Relaxed structures from a DFT study of acetone adsorbed on hydroxylated anatase TiO2(001), with 4.7 terminal OH per nm²

They can include metastable forms and reference structures, such as a clean host or a free molecule. Learned potentials proposed many of the starting structures, and made any amorphous part.

A slab (C3H18O79Ti36), relaxed in r2SCAN+rVV10 with the first 63 atoms held:
136
Lattice="11.3252 0 0 0 11.3252 0 0 0 33" pbc="T T F"
H 8.209 0.358 5
H 1.219 0.565 5.51
H 5.074 3.08 5.616
O 7.602 0.597 5.709
H 11.316 2.146 5.725
O 0.296 0.587 5.818
O 3.492 0.589 5.821
H 3.692 1.567 5.768
H 7.426 2.144 5.76
O 11.254 3.138 5.788
O 4.137 3.077 5.883
O 7.269 3.125 5.881
O 0.017 5.879 6.621
O 3.733 5.895 6.627
O 7.56 5.909 6.598
O 11.28 9.149 6.622
O 3.805 9.166 6.598
O 7.571 9.197 6.658
Ti 11.31 4.165 7.205
Ti 3.755 10.856 7.22
Ti 7.536 10.867 7.233
Ti 3.772 4.221 7.28
Ti 7.527 4.213 7.252
Ti 11.322 10.812 7.269
Ti -0.001 7.499 7.414
Ti 3.772 7.538 7.405
Ti 7.549 7.511 7.417
O 9.453 11.131 7.65
O 5.666 11.151 7.643
O 1.909 3.917 7.657
O 9.411 4.004 7.693
O 5.644 4.198 7.778
O 5.663 7.532 7.775
O 9.434 7.519 7.785
O 1.884 7.566 7.78
O 1.871 10.9 7.752
O 3.765 3.738 9.233
O 7.541 3.722 9.218
O 11.323 3.737 9.187
O 7.551 11.246 9.197
O 11.315 11.25 9.237
O 3.781 11.277 9.204
O 3.774 7.502 9.328
O 7.546 7.479 9.333
O 11.324 7.494 9.337
Ti 1.874 3.714 9.639
Ti 9.431 3.734 9.633
Ti 5.655 11.305 9.639
Ti 9.438 11.298 9.65
Ti 5.659 3.75 9.663
Ti 1.887 7.501 9.727
Ti 5.658 7.518 9.728
Ti 9.437 7.51 9.728
Ti 1.89 11.271 9.658
O 1.877 1.839 10.058
O 5.665 1.846 10.059
O 9.434 1.844 10.06
O 1.883 5.615 10.093
O 5.657 5.631 10.125
O 9.435 5.617 10.103
O 1.894 9.389 10.119
O 5.66 9.404 10.093
O 9.427 9.398 10.096
O 5.656 11.296 11.627
O 9.424 11.285 11.621
O 1.885 3.722 11.672
O 5.656 3.726 11.692
O 9.428 3.722 11.682
O 1.879 7.514 11.666
O 5.654 7.517 11.696
O 9.437 7.504 11.691
O 1.891 11.293 11.655
Ti 1.883 9.414 12.039
Ti 5.655 9.416 12.03
Ti 9.429 9.406 12.03
Ti 5.661 1.846 12.107
Ti 9.423 1.846 12.08
Ti 1.888 1.861 12.102
Ti 1.88 5.615 12.091
Ti 5.66 5.597 12.124
Ti 9.436 5.589 12.128
O 3.769 9.413 12.432
O 7.544 9.393 12.424
O 11.319 9.4 12.43
O 7.545 1.827 12.514
O 11.323 1.807 12.513
O 3.772 5.618 12.529
O 11.323 5.591 12.543
O 3.767 1.823 12.557
O 7.541 5.618 12.58
O 9.432 1.537 14.009
O 1.893 6.079 13.976
O 1.882 9.406 13.992
O 9.428 9.435 13.98
O 5.657 9.451 13.976
O 5.681 1.609 14.058
O 1.858 1.715 14.093
O 5.622 5.807 14.11
O 9.456 5.827 14.085
Ti 7.542 9.381 14.345
Ti 11.317 9.405 14.349
Ti 3.77 9.436 14.352
Ti 0 1.409 14.476
Ti 3.782 1.44 14.538
Ti 7.562 1.368 14.502
Ti 0.015 6.091 14.512
Ti 3.762 6.119 14.481
Ti 7.549 6.035 14.551
O 3.811 7.792 15.132
O 7.533 7.752 15.129
O 7.535 11.034 15.14
O 0.011 11.068 15.118
O 11.289 7.785 15.152
O 3.749 11.072 15.152
O 11.02 2.538 15.914
O 0.335 5.022 15.902
O 3.362 5.006 15.901
O 7.737 2.424 15.979
O 3.827 2.487 15.961
H 3.708 3.481 15.973
H 0.11 4.048 15.966
H 7.658 3.989 15.996
O 7.566 4.985 15.963
H 2.403 5.009 16.098
H 10.097 2.533 16.216
H 7.213 2.097 16.786
H 5.929 4.006 17.63
O 6.274 1.451 17.85
H 3.349 1.441 18.34
C 5.348 2.067 18.364
C 5.321 3.562 18.416
H 4.303 3.946 18.364
C 4.215 1.331 19
H 4.452 0.276 19.108
H 5.736 3.864 19.383
H 3.946 1.775 19.96

A slab (C3H18O79Ti36), relaxed in r2SCAN+rVV10 with the first 63 atoms held:
136
Lattice="11.3252 0 0 0 11.3252 0 0 0 33" pbc="T T F"
H 8.209 0.358 5
H 1.219 0.565 5.51
H 5.074 3.08 5.616
O 7.602 0.597 5.709
H 11.316 2.146 5.725
O 0.296 0.587 5.818
O 3.492 0.589 5.821
H 3.692 1.567 5.768
H 7.426 2.144 5.76
O 11.254 3.138 5.788
O 4.137 3.077 5.883
O 7.269 3.125 5.881
O 0.017 5.879 6.621
O 3.733 5.895 6.627
O 7.56 5.909 6.598
O 11.28 9.149 6.622
O 3.805 9.166 6.598
O 7.571 9.197 6.658
Ti 11.31 4.165 7.205
Ti 3.755 10.856 7.22
Ti 7.536 10.867 7.233
Ti 3.772 4.221 7.28
Ti 7.527 4.213 7.252
Ti 11.322 10.812 7.269
Ti -0.001 7.499 7.414
Ti 3.772 7.538 7.405
Ti 7.549 7.511 7.417
O 9.453 11.131 7.65
O 5.666 11.151 7.643
O 1.909 3.917 7.657
O 9.411 4.004 7.693
O 5.644 4.198 7.778
O 5.663 7.532 7.775
O 9.434 7.519 7.785
O 1.884 7.566 7.78
O 1.871 10.9 7.752
O 3.765 3.738 9.233
O 7.541 3.722 9.218
O 11.323 3.737 9.187
O 7.551 11.246 9.197
O 11.315 11.25 9.237
O 3.781 11.277 9.204
O 3.774 7.502 9.328
O 7.546 7.479 9.333
O 11.324 7.494 9.337
Ti 1.874 3.714 9.639
Ti 9.431 3.734 9.633
Ti 5.655 11.305 9.639
Ti 9.438 11.298 9.65
Ti 5.659 3.75 9.663
Ti 1.887 7.501 9.727
Ti 5.658 7.518 9.728
Ti 9.437 7.51 9.728
Ti 1.89 11.271 9.658
O 1.877 1.839 10.058
O 5.665 1.846 10.059
O 9.434 1.844 10.06
O 1.883 5.615 10.093
O 5.657 5.631 10.125
O 9.435 5.617 10.103
O 1.894 9.389 10.119
O 5.66 9.404 10.093
O 9.427 9.398 10.096
O 5.629 11.285 11.609
O 9.461 11.295 11.642
O 1.901 3.722 11.662
O 5.666 3.72 11.695
O 9.382 3.723 11.661
O 1.882 7.512 11.67
O 5.653 7.521 11.699
O 9.456 7.504 11.697
O 1.878 11.297 11.663
Ti 1.869 9.414 12.045
Ti 5.664 9.41 12.034
Ti 5.638 1.828 12.077
Ti 1.88 1.867 12.097
Ti 9.411 1.866 12.079
Ti 1.885 5.614 12.087
Ti 5.667 5.592 12.12
Ti 9.425 5.591 12.119
Ti 9.485 9.411 12.051
O 3.771 9.41 12.449
O 7.562 9.411 12.418
O 3.752 1.826 12.538
O 7.531 1.768 12.479
O 11.306 1.857 12.508
O 11.322 5.548 12.51
O 3.782 5.624 12.523
O 0.018 9.388 12.469
O 7.533 5.653 12.562
O 5.661 1.49 13.993
O 1.895 6.02 13.975
O 1.885 9.392 14.011
O 9.457 9.414 13.992
O 5.675 9.472 13.989
O 1.865 1.797 14.108
O 9.379 1.827 14.067
O 9.439 5.699 14.073
O 5.634 5.762 14.12
Ti 7.578 9.398 14.318
Ti 3.789 9.429 14.355
Ti 3.774 1.44 14.523
Ti 7.537 1.397 14.454
Ti 11.307 1.54 14.465
Ti 0.003 5.984 14.476
Ti 3.769 6.091 14.476
Ti 0.048 9.389 14.454
Ti 7.555 6.032 14.557
O 11.186 11.197 14.907
O 11.17 7.665 15.015
O 3.823 7.771 15.115
O 7.569 7.755 15.103
O 3.722 11.076 15.141
O 7.625 11.062 15.111
O 4.052 2.489 15.934
O 7.237 2.492 15.919
O 0.344 4.996 15.932
O 3.385 4.971 15.893
H 3.841 3.466 15.988
O 7.585 5.064 16.032
O 11.137 2.503 16.066
H 0.161 4.02 16.054
H 7.532 4.073 16.065
H 2.429 4.953 16.098
H 6.301 2.485 16.19
H 10.274 2.472 16.495
O 0.767 9.475 16.538
H 9.56 10.223 16.867
H 9.625 8.47 17.005
C 9.921 9.403 17.496
C 0.088 9.452 17.559
H 9.455 9.46 18.477
H 1.836 9.484 18.785
C 0.755 9.464 18.891
H 0.442 8.582 19.455
H 0.411 10.332 19.459

A slab (C3H18O79Ti36), relaxed in r2SCAN+rVV10 with the first 63 atoms held:
136
Lattice="11.3252 0 0 0 11.3252 0 0 0 33" pbc="T T F"
H 8.209 0.358 5
H 1.219 0.565 5.51
H 5.074 3.08 5.616
O 7.602 0.597 5.709
H 11.316 2.146 5.725
O 0.296 0.587 5.818
O 3.492 0.589 5.821
H 3.692 1.567 5.768
H 7.426 2.144 5.76
O 11.254 3.138 5.788
O 4.137 3.077 5.883
O 7.269 3.125 5.881
O 0.017 5.879 6.621
O 3.733 5.895 6.627
O 7.56 5.909 6.598
O 11.28 9.149 6.622
O 3.805 9.166 6.598
O 7.571 9.197 6.658
Ti 11.31 4.165 7.205
Ti 3.755 10.856 7.22
Ti 7.536 10.867 7.233
Ti 3.772 4.221 7.28
Ti 7.527 4.213 7.252
Ti 11.322 10.812 7.269
Ti -0.001 7.499 7.414
Ti 3.772 7.538 7.405
Ti 7.549 7.511 7.417
O 9.453 11.131 7.65
O 5.666 11.151 7.643
O 1.909 3.917 7.657
O 9.411 4.004 7.693
O 5.644 4.198 7.778
O 5.663 7.532 7.775
O 9.434 7.519 7.785
O 1.884 7.566 7.78
O 1.871 10.9 7.752
O 3.765 3.738 9.233
O 7.541 3.722 9.218
O 11.323 3.737 9.187
O 7.551 11.246 9.197
O 11.315 11.25 9.237
O 3.781 11.277 9.204
O 3.774 7.502 9.328
O 7.546 7.479 9.333
O 11.324 7.494 9.337
Ti 1.874 3.714 9.639
Ti 9.431 3.734 9.633
Ti 5.655 11.305 9.639
Ti 9.438 11.298 9.65
Ti 5.659 3.75 9.663
Ti 1.887 7.501 9.727
Ti 5.658 7.518 9.728
Ti 9.437 7.51 9.728
Ti 1.89 11.271 9.658
O 1.877 1.839 10.058
O 5.665 1.846 10.059
O 9.434 1.844 10.06
O 1.883 5.615 10.093
O 5.657 5.631 10.125
O 9.435 5.617 10.103
O 1.894 9.389 10.119
O 5.66 9.404 10.093
O 9.427 9.398 10.096
O 5.647 11.284 11.598
O 9.441 11.297 11.638
O 1.871 3.723 11.672
O 5.67 3.722 11.695
O 9.427 3.725 11.681
O 1.883 7.511 11.671
O 5.659 7.517 11.699
O 9.429 7.509 11.688
O 1.884 11.295 11.656
Ti 1.882 9.413 12.041
Ti 5.656 9.408 12.031
Ti 9.431 9.415 12.03
Ti 5.655 1.823 12.075
Ti 1.883 1.861 12.106
Ti 9.437 1.864 12.102
Ti 1.876 5.612 12.096
Ti 5.665 5.586 12.123
Ti 9.433 5.601 12.127
O 3.769 9.417 12.437
O 7.543 9.421 12.425
O 11.32 9.394 12.429
O 7.552 1.818 12.514
O 3.767 1.852 12.527
O 3.775 5.619 12.53
O 11.319 5.601 12.543
O 11.318 1.824 12.55
O 7.539 5.626 12.576
O 5.666 1.364 13.952
O 1.892 6.028 13.993
O 1.879 9.404 13.994
O 9.431 9.412 13.975
O 5.659 9.461 13.982
O 1.896 1.687 14.086
O 9.41 1.685 14.094
O 5.63 5.779 14.117
O 9.447 5.862 14.074
Ti 7.544 9.405 14.348
Ti 3.77 9.424 14.356
Ti 11.316 9.402 14.35
Ti 0.01 1.426 14.526
Ti 3.794 1.401 14.498
Ti 7.54 1.376 14.471
Ti 0.008 6.089 14.516
Ti 3.768 6.093 14.48
Ti 7.553 6.06 14.554
O 3.809 7.769 15.122
O 7.527 7.769 15.131
O 11.305 11.073 15.114
O 11.3 7.785 15.158
O 7.59 11.045 15.151
O 3.728 11.05 15.166
O 7.082 2.536 15.833
O 4.149 2.508 15.856
H 3.875 3.471 15.934
O 0.241 5.013 15.907
O 3.41 4.957 15.898
H 6.113 2.55 15.988
O 11.31 2.487 15.996
H 0.126 4.013 15.967
H 7.449 4.055 15.976
O 7.594 5.044 16
H 2.469 4.95 16.146
H 10.679 2.21 16.737
O 9.531 1.753 17.699
H 8.932 4.626 17.811
C 8.92 2.591 18.35
H 10.51 4.034 18.355
C 9.439 3.979 18.538
H 7.239 1.298 18.606
H 6.881 3.044 18.777
C 7.605 2.251 18.976
H 9.195 4.362 19.53
H 7.732 2.206 20.061

A slab (C3H18O79Ti36), relaxed in r2SCAN+rVV10 with the first 63 atoms held:
136
Lattice="11.3252 0 0 0 11.3252 0 0 0 33" pbc="T T F"
H 8.209 0.358 5
H 1.219 0.565 5.51
H 5.074 3.08 5.616
O 7.602 0.597 5.709
H 11.316 2.146 5.725
O 0.296 0.587 5.818
O 3.492 0.589 5.821
H 3.692 1.567 5.768
H 7.426 2.144 5.76
O 11.254 3.138 5.788
O 4.137 3.077 5.883
O 7.269 3.125 5.881
O 0.017 5.879 6.621
O 3.733 5.895 6.627
O 7.56 5.909 6.598
O 11.28 9.149 6.622
O 3.805 9.166 6.598
O 7.571 9.197 6.658
Ti 11.31 4.165 7.205
Ti 3.755 10.856 7.22
Ti 7.536 10.867 7.233
Ti 3.772 4.221 7.28
Ti 7.527 4.213 7.252
Ti 11.322 10.812 7.269
Ti -0.001 7.499 7.414
Ti 3.772 7.538 7.405
Ti 7.549 7.511 7.417
O 9.453 11.131 7.65
O 5.666 11.151 7.643
O 1.909 3.917 7.657
O 9.411 4.004 7.693
O 5.644 4.198 7.778
O 5.663 7.532 7.775
O 9.434 7.519 7.785
O 1.884 7.566 7.78
O 1.871 10.9 7.752
O 3.765 3.738 9.233
O 7.541 3.722 9.218
O 11.323 3.737 9.187
O 7.551 11.246 9.197
O 11.315 11.25 9.237
O 3.781 11.277 9.204
O 3.774 7.502 9.328
O 7.546 7.479 9.333
O 11.324 7.494 9.337
Ti 1.874 3.714 9.639
Ti 9.431 3.734 9.633
Ti 5.655 11.305 9.639
Ti 9.438 11.298 9.65
Ti 5.659 3.75 9.663
Ti 1.887 7.501 9.727
Ti 5.658 7.518 9.728
Ti 9.437 7.51 9.728
Ti 1.89 11.271 9.658
O 1.877 1.839 10.058
O 5.665 1.846 10.059
O 9.434 1.844 10.06
O 1.883 5.615 10.093
O 5.657 5.631 10.125
O 9.435 5.617 10.103
O 1.894 9.389 10.119
O 5.66 9.404 10.093
O 9.427 9.398 10.096
O 5.637 11.291 11.608
O 9.426 11.296 11.638
O 1.871 3.724 11.673
O 5.628 3.719 11.682
O 9.489 3.72 11.659
O 1.892 7.517 11.668
O 5.687 7.517 11.708
O 9.395 7.506 11.701
O 1.897 11.289 11.658
Ti 1.879 9.412 12.043
Ti 5.676 9.409 12.037
Ti 5.646 1.829 12.077
Ti 1.891 1.862 12.094
Ti 9.444 1.863 12.08
Ti 1.888 5.619 12.091
Ti 5.675 5.58 12.117
Ti 9.447 5.587 12.116
Ti 9.378 9.411 12.052
O 3.77 9.403 12.447
O 11.303 9.387 12.425
O 0.007 1.765 12.523
O 3.755 1.828 12.535
O 7.556 1.853 12.471
O 7.551 5.543 12.535
O 0.012 5.642 12.521
O 3.783 5.643 12.519
O 7.526 9.459 12.468
O 5.67 1.504 13.98
O 1.903 6.022 13.992
O 1.87 9.399 14.003
O 9.408 9.445 14
O 5.657 9.514 13.994
O 1.876 1.769 14.108
O 9.441 1.823 14.069
O 5.637 5.686 14.117
O 9.479 5.671 14.074
Ti 11.286 9.406 14.318
Ti 7.566 1.503 14.434
Ti 3.758 9.434 14.353
Ti 3.792 1.44 14.519
Ti 0.018 1.455 14.491
Ti 7.577 5.934 14.519
Ti 0.018 6.069 14.506
Ti 3.785 6.086 14.473
Ti 7.492 9.445 14.458
O 7.633 7.648 14.836
O 7.703 11.188 15.037
O 3.849 7.769 15.104
O 11.251 7.771 15.118
O 3.716 11.078 15.143
O 11.293 11.104 15.063
O 4.062 2.503 15.921
O 7.216 2.608 15.882
O 0.313 5.042 15.933
O 3.406 4.986 15.912
O 11.241 2.506 16.03
H 3.843 3.478 15.982
H 0.17 4.054 16.01
H 6.274 2.59 16.131
H 2.455 4.983 16.134
O 7.623 5.175 16.144
H 7.557 4.19 16.204
O 6.732 9.315 16.52
H 10.437 2.405 16.553
H 9.165 8.548 16.949
H 8.383 7.033 17.419
C 7.094 8.685 17.51
C 8.458 8.104 17.647
H 5.145 8.845 18.368
C 6.125 8.451 18.621
H 8.816 8.193 18.673
H 6.064 7.377 18.815
H 6.495 8.915 19.539

A slab (H12O78Ti36), relaxed in r2SCAN+rVV10 with the first 63 atoms held:
126
Lattice="11.3252 0 0 0 11.3252 0 0 0 29" pbc="T T F"
H 8.209 0.358 5
H 1.219 0.565 5.51
H 5.074 3.08 5.616
O 7.602 0.597 5.709
H 11.316 2.146 5.725
O 0.296 0.587 5.818
O 3.492 0.589 5.821
H 3.692 1.567 5.768
H 7.426 2.144 5.76
O 11.254 3.138 5.788
O 4.137 3.077 5.883
O 7.269 3.125 5.881
O 0.017 5.879 6.621
O 3.733 5.895 6.627
O 7.56 5.909 6.598
O 11.28 9.149 6.622
O 3.805 9.166 6.598
O 7.571 9.197 6.658
Ti 11.31 4.165 7.205
Ti 3.755 10.856 7.22
Ti 7.536 10.867 7.233
Ti 3.772 4.221 7.28
Ti 7.527 4.213 7.252
Ti 11.322 10.812 7.269
Ti -0.001 7.499 7.414
Ti 3.772 7.538 7.405
Ti 7.549 7.511 7.417
O 9.453 11.131 7.65
O 5.666 11.151 7.643
O 1.909 3.917 7.657
O 9.411 4.004 7.693
O 5.644 4.198 7.778
O 5.663 7.532 7.775
O 9.434 7.519 7.785
O 1.884 7.566 7.78
O 1.871 10.9 7.752
O 3.765 3.738 9.233
O 7.541 3.722 9.218
O 11.323 3.737 9.187
O 7.551 11.246 9.197
O 11.315 11.25 9.237
O 3.781 11.277 9.204
O 3.774 7.502 9.328
O 7.546 7.479 9.333
O 11.324 7.494 9.337
Ti 1.874 3.714 9.639
Ti 9.431 3.734 9.633
Ti 5.655 11.305 9.639
Ti 9.438 11.298 9.65
Ti 5.659 3.75 9.663
Ti 1.887 7.501 9.727
Ti 5.658 7.518 9.728
Ti 9.437 7.51 9.728
Ti 1.89 11.271 9.658
O 1.877 1.839 10.058
O 5.665 1.846 10.059
O 9.434 1.844 10.06
O 1.883 5.615 10.093
O 5.657 5.631 10.125
O 9.435 5.617 10.103
O 1.894 9.389 10.119
O 5.66 9.404 10.093
O 9.427 9.398 10.096
O 1.886 11.293 11.65
O 5.654 11.288 11.604
O 9.431 11.296 11.635
O 1.864 3.725 11.672
O 5.667 3.731 11.695
O 9.438 3.73 11.679
O 1.893 7.507 11.687
O 5.662 7.521 11.694
O 9.431 7.508 11.69
Ti 1.886 9.409 12.038
Ti 5.664 9.414 12.028
Ti 9.434 9.414 12.028
Ti 1.871 1.847 12.111
Ti 5.654 1.833 12.079
Ti 9.432 1.858 12.101
Ti 1.887 5.594 12.1
Ti 5.671 5.597 12.125
Ti 9.433 5.594 12.117
O 3.775 9.445 12.43
O 7.547 9.426 12.424
O 11.324 9.431 12.421
O 7.543 1.833 12.505
O 3.765 1.86 12.523
O -0.001 5.649 12.535
O 3.774 5.639 12.533
O 11.308 1.831 12.552
O 7.554 5.634 12.577
O 5.662 1.408 13.968
O 1.887 9.385 13.987
O 5.662 9.418 13.982
O 9.437 9.378 13.973
O 1.889 1.626 14.058
O 9.394 1.645 14.068
O 1.894 5.836 14.06
O 5.639 5.809 14.098
O 9.464 5.779 14.104
Ti 3.776 9.429 14.343
Ti 7.55 9.383 14.346
Ti 11.322 9.412 14.339
Ti 3.775 1.403 14.487
Ti 7.537 1.363 14.469
Ti 11.311 1.42 14.539
Ti 3.765 6.086 14.496
Ti 11.314 6.067 14.507
Ti 7.55 6.038 14.568
O 0.011 7.742 15.103
O 3.796 7.748 15.104
O 7.544 7.748 15.135
O 7.578 11.023 15.135
O 11.31 11.034 15.132
O 3.745 11.039 15.152
O 4.017 2.513 15.85
O 7.184 2.496 15.874
O 11.279 2.445 15.955
H 11.281 3.438 16.045
H 3.817 3.483 15.967
O 0.192 5.003 16.004
O 7.547 5.049 16.023
H 6.244 2.487 16.13
H 7.525 4.055 16.062
O 3.643 5.061 16.057
H 1.06 5.072 16.427
H 4.207 5.351 16.785
